Relaxed structures from a DFT study of an O vacancy holding one H in amorphous In-Ga-Zn oxide (In:Ga:Zn = 4:2:3)

They can include metastable forms and reference structures, such as a clean host or a free molecule. Learned potentials proposed many of the starting structures, and made any amorphous part.

A periodic cell (Ga16HIn32O95Zn24, charge +1), relaxed in r2SCAN:
168
Lattice="13.0016 0 0 0 13.0016 0 0 0 13.0016" pbc="T T T"
Ga 11.275 10.205 0.02
O 8.531 1.001 0.07
In 5.13 1.954 0.198
O 7.892 8.644 0.231
Zn 10.1 4.513 0.299
In 7.518 10.682 0.305
O 9.865 6.383 0.432
O 3.199 2.577 0.615
O 1.432 12.647 0.66
O 12.289 1.694 0.81
Ga 2.087 3.988 0.912
O 4.543 7.931 0.861
O 5.694 5.018 1.015
O 11.11 11.926 0.981
O 2.819 5.631 1.147
Ga 4.247 9.713 1.238
O 12.633 7.177 1.305
O 10.637 9.352 1.524
O 5.705 10.763 1.541
Zn 12.654 12.907 1.49
Zn 1.484 6.96 1.581
Ga 4.46 6.268 1.664
O 5.994 1.028 1.77
In 8.93 7.703 1.842
O 10.969 4.097 2.031
O 8.17 11.735 2.031
In 8.036 0.987 2.082
Ga 12.474 3.009 2.065
O 2.798 10.336 2.151
Zn 5.076 12.47 2.343
O 1.093 3.767 2.438
Zn 2.036 12.092 2.42
Ga 11.954 8.399 2.453
Zn 9.958 11.071 2.488
O 8.187 3.067 2.57
In 6.713 4.496 2.887
O 7.587 6.465 2.874
O 3.393 0.172 3.147
Zn 11.104 5.608 3.346
O 2.273 7.501 3.27
O 9.663 0.789 3.362
O 4.868 6.168 3.447
O 10.613 7.476 3.37
O 8.581 9.296 3.358
O 0.293 12.349 3.397
O 0.028 9.441 3.514
Zn 2.016 9.331 3.583
Zn 3.833 1.969 3.825
O 12.234 2.423 3.845
In 9.977 2.873 3.75
In 7.156 10.742 3.814
O 5.269 3.205 3.907
O 5.62 12.079 4.173
O 12.797 5.687 4.311
O 10.65 11.073 4.34
Ga 12.476 10.966 4.389
In 6.502 7.162 4.538
Zn 0.477 0.953 4.573
In 0.813 3.927 4.62
O 9.935 4.759 4.654
O 6.049 9.204 4.688
O 2.054 2.289 4.763
In 3.274 6.604 4.787
In 9.777 8.684 4.95
O 6.943 4.835 5.096
In 3.648 12.211 5.101
O 2.881 10.198 5.186
In 9.889 12.925 5.284
O 7.963 11.965 5.487
O 4.442 1.129 5.634
Ga 5.972 3.28 5.618
Zn 6.333 0.153 5.723
O 9.949 2.086 5.772
O 2.225 5.155 5.798
Ga 8.63 5.242 5.803
O 8.381 7.15 5.814
O 12.053 0.361 6.017
In 12.855 6.733 6.015
O 4.839 7.235 6.046
O 1.791 12.98 6.04
O 11.383 8.12 6.199
O 12.931 10.657 6.202
O 6.944 1.891 6.441
In 4.87 9.503 6.362
O 1.496 7.914 6.521
O 12.85 3.32 6.566
In 2.768 1.751 6.715
Ga 11.562 2.069 6.693
Ga 1.832 9.75 6.681
O 9.358 9.723 6.787
O 4.976 11.654 6.826
Ga 0.433 12.303 7.127
O 4.998 3.623 7.161
Zn 3.406 4.655 7.219
O 8.634 4.349 7.382
Zn 8.456 11.354 7.355
O 9.405 0.049 7.532
In 8.7 2.224 7.536
In 8.252 8.16 7.722
In 11.476 9.531 7.699
O 3.347 9.192 7.822
O 6.266 9.014 7.891
O 12.91 6.055 8.025
Zn 5.336 7.035 7.962
O 1.614 11.035 8.02
O 2.273 3.197 8.16
O 10.718 2.262 8.435
In 0.451 4.096 8.406
Ga 4.772 12.482 8.448
O 3.736 0.995 8.517
O 3.725 6.109 8.543
O 7.097 6.641 8.531
O 12.927 0.269 8.591
In 1.81 7.281 8.6
In 5.611 2.383 8.769
O 9.967 8.237 9.043
In 10.842 0.166 9.136
O 6.288 0.357 9.05
O 11.112 11.019 9.125
O 12.898 8.488 9.15
In 8.072 5.081 9.338
Ga 2.713 10.289 9.349
O 8.078 10.697 9.26
O 7.607 2.95 9.461
O 10.075 5.361 9.667
In 11.497 6.851 9.717
O 4.386 11.142 9.717
In 6.176 9.886 9.796
Zn 2.777 2.105 9.87
Zn 10.683 3.592 9.925
O 4.253 3.381 10.127
Ga 3.52 5.077 10.139
O 1.711 5.524 10.074
O 12.593 3.634 10.221
O 2.482 8.575 10.189
Zn 7.59 12.461 10.183
In 9.825 9.902 10.336
Zn 0.62 12.672 10.3
O 9.141 0.528 10.493
O 1.539 11.042 10.723
O 1.521 1.326 11.044
O 5.76 8.339 11.02
O 11.839 0.419 11.149
In 0.487 9.093 11.128
Zn 0.147 5.28 11.326
O 7.377 5.656 11.368
In 8.265 2.316 11.45
O 6.601 11.314 11.513
O 4.397 5.835 11.563
O 11.273 8.808 11.611
In 12.763 2.257 11.832
O 10.112 3.249 11.836
In 3.849 7.989 11.797
Zn 4.678 11.677 11.758
Zn 7.24 7.456 11.946
O 4.226 0.434 12.14
O 6.412 3.088 12.096
O 9.584 10.92 12.145
Ga 5.922 4.886 12.177
H 1.666 6.812 12.159
In 10.19 0.005 12.394
O 1.784 7.696 12.54
O 3.647 10.16 12.494
Zn 2.454 0.967 12.745
O 0.693 4.012 12.68
Zn 11.525 7.002 12.664
Zn 1.848 10.982 12.768
O 0.126 10.101 12.927

A periodic cell (Ga16HIn32O95Zn24, charge +1), relaxed in HSE06:
168
Lattice="13.0016 0 0 0 13.0016 0 0 0 13.0016" pbc="T T T"
Ga 11.263 10.206 0.011
O 8.557 1.016 0.065
In 5.13 1.95 0.204
Zn 10.066 4.519 0.33
O 7.877 8.646 0.258
In 7.498 10.672 0.316
O 9.855 6.396 0.465
O 3.208 2.58 0.623
O 1.442 12.643 0.661
O 12.319 1.71 0.81
O 4.521 7.935 0.847
Ga 2.089 3.984 0.921
O 5.72 5.037 1.012
O 11.111 11.936 0.955
O 2.826 5.625 1.151
Ga 4.228 9.718 1.218
O 12.65 7.213 1.313
O 10.642 9.362 1.525
O 5.676 10.775 1.494
Zn 12.657 12.91 1.479
Ga 4.47 6.27 1.641
Zn 1.501 6.97 1.579
O 6.011 1.025 1.756
In 8.921 7.711 1.859
O 10.971 4.099 2.043
O 8.16 11.722 2.03
In 8.042 1.006 2.061
Ga 12.477 3.02 2.071
O 2.784 10.321 2.142
O 1.092 3.78 2.447
Zn 2.047 12.092 2.42
Zn 5.106 12.467 2.358
Ga 11.951 8.415 2.463
Zn 9.965 11.085 2.476
O 8.184 3.086 2.555
In 6.714 4.503 2.895
O 7.59 6.472 2.894
O 3.412 0.15 3.164
O 2.261 7.493 3.297
O 9.631 0.816 3.363
Zn 11.106 5.606 3.381
O 4.883 6.183 3.423
O 10.618 7.478 3.371
O 8.602 9.291 3.389
O 0.302 12.355 3.394
O 0.019 9.457 3.522
Zn 2.012 9.329 3.588
In 9.967 2.88 3.744
Zn 3.824 1.964 3.841
O 12.231 2.434 3.843
O 5.268 3.205 3.906
In 7.202 10.748 3.855
O 5.639 12.055 4.182
O 10.66 11.135 4.32
O 12.785 5.671 4.371
Ga 12.475 10.983 4.394
In 6.504 7.171 4.537
Zn 0.468 0.954 4.575
In 0.814 3.923 4.632
O 9.907 4.75 4.652
O 6.09 9.21 4.713
O 2.041 2.282 4.778
In 3.306 6.574 4.758
In 9.77 8.63 4.969
O 6.929 4.832 5.093
In 3.662 12.205 5.107
O 2.885 10.204 5.187
In 9.892 12.944 5.271
O 7.989 11.968 5.491
O 4.435 1.12 5.636
Ga 5.972 3.269 5.616
Zn 6.341 0.145 5.725
O 9.95 2.085 5.764
O 2.267 5.139 5.765
Ga 8.609 5.227 5.806
O 8.377 7.134 5.828
O 12.059 0.374 6.013
In 12.867 6.741 6.047
O 4.844 7.241 6.021
O 1.805 12.965 6.059
O 11.387 8.111 6.209
O 12.909 10.664 6.206
O 6.965 1.887 6.406
In 4.905 9.514 6.367
O 12.837 3.32 6.571
O 1.482 7.922 6.592
In 2.768 1.731 6.715
Ga 11.553 2.068 6.692
Ga 1.871 9.74 6.694
O 9.359 9.692 6.787
O 4.997 11.664 6.828
Ga 0.432 12.289 7.122
O 5 3.595 7.161
Zn 3.406 4.638 7.224
O 8.605 4.33 7.377
Zn 8.496 11.344 7.355
O 9.415 0.057 7.525
In 8.698 2.222 7.522
In 8.25 8.144 7.733
In 11.478 9.525 7.697
O 3.396 9.231 7.807
Zn 5.33 7.028 7.941
O 6.282 9.007 7.9
O 12.935 6.036 8.036
O 1.598 11.008 8.023
O 2.254 3.184 8.142
O 10.708 2.262 8.429
In 0.435 4.075 8.402
Ga 4.778 12.489 8.447
O 3.734 0.992 8.512
O 3.717 6.101 8.537
O 7.094 6.622 8.515
O 12.909 0.241 8.586
In 1.777 7.245 8.631
In 5.607 2.391 8.782
In 10.835 0.173 9.128
O 6.278 0.377 9.057
O 9.941 8.236 9.063
O 11.084 11.018 9.099
O 12.862 8.475 9.162
In 8.071 5.078 9.333
Ga 2.722 10.287 9.341
O 8.07 10.699 9.263
O 7.595 2.958 9.465
O 10.074 5.359 9.604
O 4.395 11.146 9.71
In 11.47 6.857 9.756
In 6.174 9.89 9.79
Zn 2.772 2.103 9.853
Zn 10.683 3.601 9.937
O 4.244 3.383 10.113
Ga 3.534 5.084 10.138
O 1.73 5.524 10.092
O 12.598 3.608 10.219
O 2.475 8.57 10.161
Zn 7.585 12.46 10.177
In 9.823 9.911 10.325
Zn 0.614 12.67 10.296
O 9.134 0.533 10.491
O 1.534 11.033 10.708
O 1.529 1.317 11.046
O 5.75 8.362 11.022
O 11.826 0.439 11.145
In 0.476 9.101 11.105
Zn 0.162 5.258 11.317
In 8.255 2.319 11.448
O 7.372 5.668 11.358
O 6.61 11.304 11.516
O 4.413 5.84 11.556
O 11.256 8.812 11.605
In 12.79 2.246 11.835
O 10.053 3.299 11.827
In 3.842 7.997 11.783
Zn 4.689 11.67 11.763
Zn 7.222 7.47 11.952
O 6.403 3.083 12.103
H 1.672 6.82 12.127
O 9.586 10.918 12.13
O 4.241 0.427 12.164
Ga 5.935 4.886 12.176
In 10.179 12.994 12.372
O 1.787 7.696 12.512
O 3.632 10.156 12.477
Zn 2.47 0.963 12.747
O 0.704 3.998 12.682
Zn 11.501 7.044 12.702
Zn 1.832 10.978 12.759
O 0.108 10.104 12.886

A periodic cell (Ga16HIn32O95Zn24, charge +1), relaxed in r2SCAN:
168
Lattice="13.0016 0 0 0 13.0016 0 0 0 13.0016" pbc="T T T"
Ga 11.271 10.202 0.035
O 8.604 1.086 0.107
In 5.114 1.933 0.148
O 7.864 8.614 0.234
Zn 10.162 4.502 0.275
In 7.495 10.654 0.311
O 9.841 6.354 0.44
O 3.183 2.564 0.579
O 1.417 12.635 0.661
O 12.295 1.677 0.839
Ga 2.056 3.971 0.862
O 4.466 7.894 0.858
O 5.692 5.013 1.014
O 11.096 11.908 0.995
O 2.805 5.593 1.145
Ga 4.223 9.688 1.214
O 12.604 7.151 1.315
Zn 1.511 7.032 1.419
O 10.624 9.325 1.523
O 5.686 10.727 1.54
Zn 12.646 12.874 1.502
O 5.986 0.997 1.712
Ga 4.43 6.235 1.677
In 8.909 7.689 1.849
O 10.95 4.072 2.036
O 8.153 11.735 2.022
In 8.02 0.982 2.093
Ga 12.443 2.976 2.106
O 2.792 10.335 2.146
Zn 5.071 12.45 2.321
O 1.069 3.735 2.39
Zn 2.034 12.088 2.421
Ga 11.946 8.38 2.466
Zn 9.928 11.035 2.499
O 8.16 3.049 2.615
In 6.704 4.497 2.887
O 7.565 6.467 2.888
O 3.399 0.166 3.137
O 2.248 7.491 3.196
Zn 11.095 5.598 3.334
O 8.582 9.311 3.347
O 9.646 0.785 3.383
O 10.594 7.466 3.384
O 0.288 12.336 3.401
O 4.837 6.156 3.461
O 0.013 9.426 3.528
Zn 2.004 9.316 3.561
Zn 3.846 1.959 3.813
In 9.951 2.866 3.779
In 7.141 10.73 3.822
O 12.229 2.409 3.874
O 5.279 3.195 3.91
O 5.625 12.085 4.156
O 12.793 5.669 4.298
O 10.642 11.066 4.349
Ga 12.468 10.955 4.396
Zn 0.483 0.942 4.578
In 0.832 3.924 4.588
In 6.472 7.137 4.56
O 2.07 2.288 4.74
O 9.933 4.761 4.66
O 6.053 9.189 4.713
In 3.216 6.642 4.77
In 9.752 8.694 4.957
O 6.948 4.839 5.106
In 3.654 12.201 5.089
O 2.882 10.197 5.164
In 9.88 12.917 5.299
O 7.959 11.946 5.497
O 4.457 1.116 5.631
Ga 6.003 3.263 5.612
Zn 6.344 0.146 5.712
O 9.965 2.082 5.794
O 2.232 5.142 5.802
Ga 8.634 5.251 5.814
O 8.37 7.154 5.828
O 12.05 0.346 6.027
In 12.83 6.78 5.959
O 4.806 7.214 6.048
O 1.781 12.984 6.019
O 11.372 8.158 6.183
O 12.944 10.652 6.206
O 6.989 1.876 6.396
O 1.513 7.919 6.412
In 4.843 9.478 6.369
O 12.87 3.297 6.533
Ga 1.805 9.771 6.647
In 2.78 1.735 6.697
Ga 11.579 2.055 6.708
O 9.339 9.723 6.804
O 4.959 11.625 6.817
Ga 0.434 12.308 7.131
O 5.067 3.612 7.177
Zn 3.495 4.658 7.157
O 8.669 4.356 7.396
Zn 8.439 11.352 7.376
O 9.388 0.05 7.546
In 8.705 2.225 7.542
In 8.249 8.167 7.744
In 11.463 9.514 7.737
O 3.289 9.154 7.808
O 6.225 8.978 7.912
O 12.925 6.121 7.978
Zn 5.354 7.027 7.971
O 1.652 11.069 7.996
O 2.337 3.195 8.127
In 0.582 4.209 8.241
Ga 4.757 12.456 8.438
O 3.721 0.969 8.512
O 10.733 2.254 8.45
O 3.741 6.095 8.523
In 1.855 7.335 8.528
O 12.908 0.252 8.602
O 7.117 6.634 8.55
In 5.615 2.357 8.796
O 6.281 0.334 9.031
In 10.824 0.151 9.149
O 9.984 8.223 9.056
O 12.925 8.524 9.131
O 11.065 11.018 9.138
O 8.035 10.658 9.272
In 8.108 5.085 9.354
Ga 2.68 10.289 9.354
O 7.634 2.943 9.467
O 10.121 5.362 9.707
O 4.366 11.119 9.705
In 11.558 6.859 9.785
In 6.128 9.834 9.83
Zn 2.752 2.066 9.863
Zn 10.73 3.604 9.876
O 1.703 5.446 9.984
O 4.248 3.328 10.133
O 12.716 3.485 10.051
Ga 3.528 5.03 10.093
O 2.485 8.57 10.169
Zn 7.559 12.431 10.191
Zn 0.597 12.664 10.319
In 9.792 9.89 10.352
O 9.112 0.503 10.51
H 0.167 4.163 10.589
O 1.508 11.029 10.728
O 1.475 1.338 11.058
O 5.661 8.296 11.05
O 11.815 0.418 11.165
In 0.512 9.028 11.174
In 8.32 2.327 11.449
O 7.373 5.642 11.372
O 4.376 5.762 11.544
O 6.565 11.29 11.521
O 11.247 8.838 11.621
Zn 0.732 5.927 11.7
O 10.253 3.218 11.806
In 3.717 7.878 11.817
Zn 4.634 11.645 11.752
In 12.71 2.247 11.883
Zn 7.162 7.445 11.951
O 4.198 0.422 12.086
O 6.441 3.067 12.091
Ga 5.918 4.858 12.174
O 9.538 10.911 12.167
O 1.655 7.512 12.408
In 10.166 12.975 12.406
O 0.712 4.096 12.538
O 3.608 10.132 12.486
Zn 2.436 0.947 12.734
Zn 11.454 7.08 12.698
Zn 1.826 10.961 12.777
O 0.119 10.069 12.965

A periodic cell (Ga16HIn32O95Zn24, charge +1), relaxed in HSE06:
168
Lattice="13.0016 0 0 0 13.0016 0 0 0 13.0016" pbc="T T T"
Ga 11.256 10.211 0.026
O 8.585 1.056 0.086
In 5.125 1.926 0.185
Zn 10.094 4.506 0.312
O 7.85 8.623 0.262
In 7.487 10.654 0.321
O 9.825 6.371 0.476
O 3.196 2.559 0.592
O 1.423 12.634 0.654
O 12.329 1.704 0.833
O 4.454 7.899 0.843
Ga 2.071 3.965 0.88
O 5.714 5.032 1.009
O 11.097 11.931 0.964
O 2.814 5.59 1.152
Ga 4.206 9.692 1.193
O 12.616 7.189 1.316
Zn 1.521 7.036 1.425
O 10.627 9.349 1.53
O 5.658 10.746 1.479
Zn 12.65 12.886 1.493
O 6.004 1.006 1.741
Ga 4.443 6.241 1.656
In 8.898 7.702 1.867
O 10.95 4.078 2.045
O 8.143 11.72 2.033
In 8.032 0.998 2.073
Ga 12.448 2.997 2.108
O 2.781 10.325 2.134
Zn 5.104 12.44 2.338
O 1.071 3.752 2.402
Zn 2.045 12.09 2.412
Ga 11.942 8.4 2.47
Zn 9.94 11.06 2.492
O 8.167 3.073 2.581
In 6.709 4.504 2.89
O 7.57 6.474 2.907
O 3.417 0.143 3.15
O 2.252 7.492 3.216
O 9.617 0.816 3.385
Zn 11.095 5.601 3.364
O 4.859 6.168 3.436
O 10.599 7.472 3.381
O 8.6 9.303 3.387
O 0.299 12.349 3.393
O 0.007 9.446 3.528
Zn 2.002 9.318 3.565
Zn 3.844 1.952 3.82
In 9.944 2.879 3.77
O 12.228 2.425 3.869
O 5.283 3.195 3.902
In 7.189 10.734 3.875
O 5.643 12.055 4.169
O 12.78 5.658 4.346
O 10.658 11.136 4.332
Ga 12.472 10.976 4.397
Zn 0.48 0.947 4.579
In 0.829 3.923 4.603
In 6.478 7.15 4.557
O 9.907 4.755 4.659
In 3.253 6.612 4.735
O 6.084 9.194 4.739
O 2.063 2.29 4.751
In 9.749 8.636 4.978
O 6.938 4.831 5.1
In 3.668 12.192 5.091
O 2.886 10.202 5.167
In 9.889 12.94 5.288
O 7.984 11.96 5.505
O 4.456 1.103 5.622
Ga 5.999 3.257 5.604
Zn 6.347 0.141 5.718
O 9.964 2.086 5.786
O 2.264 5.139 5.759
Ga 8.615 5.237 5.819
O 8.365 7.137 5.842
O 12.061 0.37 6.027
In 12.846 6.783 5.985
O 4.812 7.219 6.023
O 1.796 12.978 6.03
O 11.38 8.15 6.193
O 12.941 10.665 6.202
O 6.989 1.878 6.398
In 4.861 9.482 6.376
O 12.853 3.317 6.548
O 1.491 7.937 6.468
In 2.789 1.722 6.688
Ga 11.571 2.067 6.707
Ga 1.823 9.775 6.654
O 9.336 9.691 6.801
O 4.97 11.627 6.82
Ga 0.436 12.304 7.123
O 5.039 3.582 7.154
Zn 3.473 4.648 7.16
O 8.635 4.339 7.392
Zn 8.485 11.343 7.377
O 9.402 0.059 7.536
In 8.707 2.227 7.532
In 11.459 9.495 7.746
In 8.246 8.153 7.755
O 3.316 9.176 7.798
O 6.233 8.967 7.919
O 12.965 6.104 7.983
Zn 5.352 7.018 7.95
O 1.645 11.058 8
O 2.31 3.177 8.103
In 0.561 4.186 8.271
O 10.724 2.257 8.448
Ga 4.76 12.455 8.439
O 3.726 0.963 8.494
O 3.731 6.091 8.511
O 7.116 6.616 8.536
In 1.834 7.315 8.537
O 12.893 0.226 8.599
In 5.62 2.359 8.772
O 6.27 0.343 9.038
In 10.822 0.159 9.138
O 9.967 8.224 9.07
O 12.892 8.512 9.144
O 11.036 11.019 9.11
Ga 2.684 10.279 9.347
O 8.031 10.648 9.272
In 8.108 5.082 9.353
O 7.615 2.949 9.466
O 10.123 5.354 9.637
O 4.371 11.115 9.7
Zn 2.764 2.07 9.831
In 11.537 6.852 9.82
In 6.127 9.833 9.823
Zn 10.705 3.592 9.918
O 1.714 5.414 9.982
O 4.255 3.333 10.091
O 12.694 3.478 10.087
Ga 3.54 5.031 10.082
O 2.475 8.554 10.144
Zn 7.559 12.422 10.182
In 9.794 9.899 10.345
Zn 0.596 12.646 10.303
O 9.11 0.506 10.499
H 0.119 4.171 10.618
O 1.501 11.006 10.714
O 1.517 1.308 11.046
O 5.654 8.311 11.05
O 11.812 0.452 11.163
In 0.5 9.015 11.163
In 8.277 2.314 11.445
O 7.359 5.654 11.364
O 4.38 5.762 11.535
O 6.582 11.271 11.519
O 11.221 8.844 11.624
Zn 0.773 5.913 11.699
O 10.123 3.27 11.807
In 3.713 7.885 11.802
Zn 4.657 11.624 11.763
In 12.799 2.218 11.889
Zn 7.145 7.457 11.965
O 4.241 0.396 12.15
O 6.414 3.062 12.103
Ga 5.92 4.859 12.17
O 9.543 10.92 12.151
O 1.664 7.517 12.394
In 10.16 12.979 12.378
O 0.746 4.077 12.54
O 3.588 10.123 12.468
Zn 2.475 0.929 12.735
Zn 11.426 7.109 12.731
Zn 1.808 10.955 12.764
O 0.099 10.073 12.925

A periodic cell (Ga16HIn32O95Zn24, charge +1), relaxed in r2SCAN:
168
Lattice="13.0016 0 0 0 13.0016 0 0 0 13.0016" pbc="T T T"
Zn 11.365 6.543 0.032
In 5.114 1.847 0.107
Ga 11.265 10.384 0.094
O 7.904 8.674 0.235
In 7.343 10.664 0.361
O 1.349 12.487 0.608
O 3.206 2.413 0.658
Zn 9.616 4.188 0.704
O 9.669 6.163 0.654
O 12.35 1.732 0.791
O 4.608 7.919 0.851
Ga 2.197 3.883 0.992
O 11.083 12.004 1.02
O 5.756 5.078 1.057
O 2.923 5.514 1.171
Ga 4.111 9.657 1.262
Zn 1.558 6.912 1.395
O 12.644 7.048 1.421
O 10.659 9.302 1.432
O 5.561 10.763 1.51
Zn 12.665 12.982 1.532
O 6.007 1.036 1.733
Ga 4.471 6.297 1.728
In 8.894 7.714 1.877
In 8.029 1.05 2
O 8.13 11.724 2.009
Ga 12.546 3.019 2.081
O 11.067 4.116 2.091
O 8.374 3.269 2.16
O 2.715 10.281 2.226
Zn 5.075 12.487 2.331
Ga 11.962 8.378 2.43
Zn 2.071 12.064 2.375
O 1.182 3.684 2.497
Zn 9.876 10.985 2.52
In 6.768 4.528 2.874
O 2.564 7.528 2.942
O 7.631 6.498 2.959
O 3.399 0.19 3.117
O 9.507 0.929 3.41
Zn 11.18 5.64 3.368
O 10.634 7.509 3.401
O 8.677 9.375 3.37
O 0.002 9.512 3.393
O 0.317 12.394 3.366
O 4.965 6.131 3.476
In 10.055 2.933 3.749
Zn 1.974 9.2 3.66
Zn 3.856 2.011 3.813
O 12.244 2.401 3.844
O 5.446 3.095 3.852
In 7.195 10.79 3.869
O 5.675 12.15 4.159
O 12.877 5.687 4.3
Ga 12.469 11.016 4.309
O 10.656 11.203 4.304
Zn 0.498 0.962 4.57
In 0.898 3.931 4.648
O 9.918 4.811 4.621
In 6.504 7.164 4.577
O 2.061 2.215 4.742
In 3.257 6.664 4.666
O 6.168 9.227 4.745
In 9.792 8.643 5
O 7.002 4.806 5.115
In 3.694 12.283 5.083
O 3.049 10.299 5.174
In 9.927 0.018 5.299
O 2.666 4.875 5.382
O 8.003 12.022 5.482
O 4.475 1.186 5.645
Ga 5.976 3.278 5.617
O 1.59 8.187 5.567
Zn 6.365 0.208 5.724
O 10.013 2.173 5.792
Ga 8.666 5.259 5.845
In 0.001 6.889 5.898
O 8.397 7.171 5.851
O 12.078 0.43 6.032
O 4.817 7.281 6.004
O 12.909 10.687 6.119
O 1.824 12.963 6.057
O 11.39 8.055 6.298
In 4.841 9.511 6.325
O 6.971 1.92 6.507
Ga 1.84 9.783 6.518
O 12.914 3.406 6.602
In 2.749 1.778 6.711
Ga 11.626 2.162 6.737
O 9.409 9.738 6.824
O 5.002 11.645 6.831
O 5.007 3.644 7.144
Zn 3.36 4.68 7.132
Ga 0.431 12.33 7.1
Zn 8.465 11.415 7.304
O 1.123 6.038 7.401
O 9.437 0.099 7.51
O 8.753 4.434 7.458
In 8.753 2.3 7.553
In 8.232 8.22 7.739
O 3.171 9.034 7.739
In 11.601 9.583 7.676
Zn 5.454 6.954 7.839
O 6.197 8.971 7.879
O 1.526 10.944 7.952
O 2.276 3.235 8.152
H 11.83 5.594 8.198
Ga 4.728 12.46 8.445
O 3.677 0.956 8.485
O 10.733 2.335 8.477
In 0.493 4.311 8.456
O 3.944 6.008 8.529
O 7.169 6.648 8.523
O 12.954 0.304 8.568
In 2.193 7.29 8.583
In 5.614 2.356 8.688
O 11.128 11.084 9.027
In 10.876 0.254 9.109
O 6.217 0.354 9.082
O 12.801 8.345 9.054
O 7.923 10.772 9.148
O 9.808 8.293 9.243
O 7.595 2.938 9.448
In 8.025 5.074 9.424
Ga 2.579 10.32 9.354
In 11.273 6.744 9.471
O 4.324 11.066 9.655
Zn 2.747 2.109 9.815
In 6.082 9.819 9.782
O 1.854 5.499 9.999
O 4.311 3.27 10.129
Zn 10.711 3.639 10.1
Ga 3.649 4.976 10.086
O 9.907 5.345 10.119
In 9.669 10.149 10.124
O 12.609 3.719 10.226
O 2.472 8.607 10.201
Zn 7.487 12.482 10.214
Zn 0.629 12.774 10.298
O 9.128 0.444 10.452
O 1.593 11.199 10.674
O 11.854 0.521 11.124
O 1.536 1.396 11.076
O 5.661 8.315 11.051
In 0.511 8.524 11.117
In 8.231 2.268 11.409
O 7.305 5.684 11.4
O 12.239 6.803 11.368
O 6.555 11.24 11.498
O 4.392 5.729 11.577
Zn 0.915 5.605 11.69
Zn 4.559 11.518 11.746
In 12.814 2.406 11.824
In 3.762 7.836 11.861
O 10.038 3.116 12.001
Zn 7.153 7.476 11.986
O 9.813 10.866 12.014
O 6.423 3.062 12.139
O 4.192 0.289 12.152
Ga 5.92 4.856 12.244
In 10.231 0.098 12.351
O 1.764 7.352 12.43
O 12.889 9.909 12.505
O 3.499 10.051 12.51
Zn 1.675 10.872 12.596
Zn 2.416 0.835 12.738
O 0.79 4.053 12.78
O 8.43 0.84 12.986
